Relaxed structures from a DFT study of the etch step Cl2(g) → Cl (on 1 O and 1 Ti) + Cl (on 1 Ti) (Cl2 breaking its Cl-Cl bond) on bare tetragonal SrTiO3(001), TiO2-ended

They can include metastable forms and reference structures, such as a clean host or a free molecule. Learned potentials proposed many of the starting structures, and made any amorphous part.

A slab (Cl2O64Sr16Ti24), relaxed in r2SCAN+rVV10 with the first 40 atoms held:
106
Lattice="11.0046 0 0 0 11.0046 0 0 0 25" pbc="T T F"
O 1.368 1.44 6.019
O 4.113 1.425 6.011
O 6.871 1.44 6.019
O 9.615 1.425 6.011
O 1.376 4.192 6.007
O 4.133 4.176 6
O 6.878 4.192 6.007
O 9.636 4.176 6
O 1.368 6.943 6.019
O 4.113 6.928 6.011
O 6.871 6.943 6.019
O 9.615 6.928 6.011
O 1.376 9.694 6.007
O 4.133 9.679 6
O 6.878 9.694 6.007
O 9.636 9.679 6
Ti 2.747 2.672 6.094
Ti 8.249 2.672 6.094
Ti 5.495 5.42 6.092
Ti 10.997 5.42 6.092
Ti 2.747 8.175 6.094
Ti 8.249 8.175 6.094
Ti 5.495 10.922 6.092
Ti 10.997 10.922 6.092
Sr -0.001 2.709 7.84
Sr 5.502 2.709 7.84
Sr 2.739 5.46 7.839
Sr 8.241 5.46 7.839
Sr -0.001 8.211 7.84
Sr 5.502 8.211 7.84
Sr 2.739 10.963 7.839
Sr 8.241 10.963 7.839
O 5.492 0.015 7.94
O 10.994 0.015 7.94
O 2.755 2.787 7.94
O 8.258 2.787 7.94
O 5.492 5.518 7.94
O 10.994 5.518 7.94
O 2.755 8.29 7.94
O 8.258 8.29 7.94
O 1.492 1.287 9.886
O 6.998 1.292 9.881
O 4.25 1.524 9.894
O 9.75 1.527 9.894
Ti 2.746 2.674 9.917
Ti 8.256 2.673 9.894
O 1.255 4.044 9.901
O 6.759 4.045 9.899
O 4.008 4.28 9.909
O 9.505 4.28 9.902
Ti 5.481 5.426 9.89
Ti 10.982 5.426 9.893
O 1.491 6.795 9.883
O 6.993 6.794 9.882
O 4.242 7.03 9.895
O 9.744 7.031 9.886
Ti 2.746 8.181 9.893
Ti 8.246 8.18 9.887
O 1.253 9.543 9.893
O 6.761 9.543 9.885
O 4.005 9.779 9.909
O 9.508 9.782 9.913
Ti 5.476 10.933 9.894
Ti 10.985 10.93 9.893
O 10.999 5.53 11.845
O 5.537 10.999 11.843
O 0.01 0.011 11.855
O 2.756 2.744 11.855
Sr 5.483 2.736 11.94
O 8.259 2.749 11.85
Sr 2.728 5.503 11.934
O 5.513 5.519 11.854
Sr 8.232 5.479 11.934
O 8.25 8.247 11.851
Sr 10.983 8.232 11.933
O 2.75 8.254 11.851
Sr 5.476 8.258 11.935
Sr 8.215 10.993 11.935
Sr 2.724 0.002 11.971
Sr 0 2.737 11.97
Ti 5.418 0.004 13.694
Ti 10.92 0.001 13.695
O 4.172 1.341 13.726
Ti 8.171 2.746 13.697
Ti 2.762 2.865 13.746
O 1.426 4.129 13.731
Ti 10.918 5.507 13.693
Ti 5.488 5.572 13.694
Ti 2.662 8.254 13.699
Ti 8.205 8.284 13.69
O 1.385 1.339 13.77
O 9.651 1.336 13.785
O 6.917 1.368 13.778
O 4.164 4.089 13.782
O 6.92 4.11 13.774
O 9.687 4.106 13.769
O 4.16 6.841 13.781
O 9.653 6.849 13.784
O 1.411 6.873 13.776
O 6.899 6.855 13.784
O 1.416 9.609 13.787
O 4.182 9.608 13.764
O 6.933 9.604 13.782
O 9.668 9.588 13.764
Cl 1.894 1.79 15.907
Cl 2.567 2.435 17.807

A slab (Cl2O64Sr16Ti24), relaxed in r2SCAN+rVV10 with the first 40 atoms held:
106
Lattice="11.0046 0 0 0 11.0046 0 0 0 25" pbc="T T F"
O 1.368 1.44 6.019
O 4.113 1.425 6.011
O 6.871 1.44 6.019
O 9.615 1.425 6.011
O 1.376 4.192 6.007
O 4.133 4.176 6
O 6.878 4.192 6.007
O 9.636 4.176 6
O 1.368 6.943 6.019
O 4.113 6.928 6.011
O 6.871 6.943 6.019
O 9.615 6.928 6.011
O 1.376 9.694 6.007
O 4.133 9.679 6
O 6.878 9.694 6.007
O 9.636 9.679 6
Ti 2.747 2.672 6.094
Ti 8.249 2.672 6.094
Ti 5.495 5.42 6.092
Ti 10.997 5.42 6.092
Ti 2.747 8.175 6.094
Ti 8.249 8.175 6.094
Ti 5.495 10.922 6.092
Ti 10.997 10.922 6.092
Sr -0.001 2.709 7.84
Sr 5.502 2.709 7.84
Sr 2.739 5.46 7.839
Sr 8.241 5.46 7.839
Sr -0.001 8.211 7.84
Sr 5.502 8.211 7.84
Sr 2.739 10.963 7.839
Sr 8.241 10.963 7.839
O 5.492 0.015 7.94
O 10.994 0.015 7.94
O 2.755 2.787 7.94
O 8.258 2.787 7.94
O 5.492 5.518 7.94
O 10.994 5.518 7.94
O 2.755 8.29 7.94
O 8.258 8.29 7.94
O 1.491 1.288 9.882
O 6.997 1.289 9.881
O 4.249 1.525 9.895
O 9.746 1.529 9.894
Ti 2.746 2.669 9.921
Ti 8.243 2.67 9.894
O 1.255 4.045 9.903
O 6.76 4.043 9.897
O 4.008 4.281 9.916
O 9.508 4.281 9.909
Ti 5.477 5.423 9.895
Ti 10.981 5.424 9.891
O 1.493 6.794 9.882
O 7 6.797 9.87
O 4.244 7.032 9.887
O 9.749 7.032 9.892
Ti 2.745 8.174 9.894
Ti 8.25 8.174 9.888
O 1.255 9.542 9.894
O 6.757 9.546 9.901
O 4.007 9.782 9.911
O 9.507 9.782 9.903
Ti 5.475 10.927 9.89
Ti 10.985 10.928 9.893
O 0.005 0.013 11.847
O 5.539 5.554 11.839
O 2.755 8.256 11.85
O 8.259 8.256 11.85
O 5.519 0.021 11.857
O 2.754 2.745 11.856
Sr 10.973 2.729 11.94
O 8.255 2.756 11.85
O 0.01 5.529 11.854
Sr 2.718 5.476 11.944
Sr 8.213 5.47 11.934
Sr 5.477 8.216 11.93
Sr 10.987 8.24 11.937
Sr 8.234 10.983 11.934
Sr 5.464 2.725 11.962
Sr 2.726 10.992 11.968
Ti 8.167 2.737 13.699
O 4.178 4.149 13.701
Ti 5.416 5.491 13.689
Ti 10.918 5.498 13.695
Ti 2.67 8.239 13.698
Ti 8.198 8.213 13.691
Ti 5.487 10.924 13.694
Ti 10.917 10.993 13.695
O 1.398 1.4 13.75
O 4.183 1.362 13.776
O 6.923 1.393 13.79
O 9.666 1.371 13.774
Ti 2.625 2.758 13.751
O 1.42 4.144 13.79
O 6.928 4.141 13.773
O 9.685 4.137 13.77
O 1.413 6.893 13.784
O 4.169 6.877 13.777
O 6.926 6.908 13.789
O 9.663 6.886 13.784
O 1.435 9.642 13.775
O 4.192 9.624 13.769
O 9.684 9.629 13.768
O 6.935 9.652 13.776
Cl 3.743 1.902 15.909
Cl 3.116 2.592 17.806
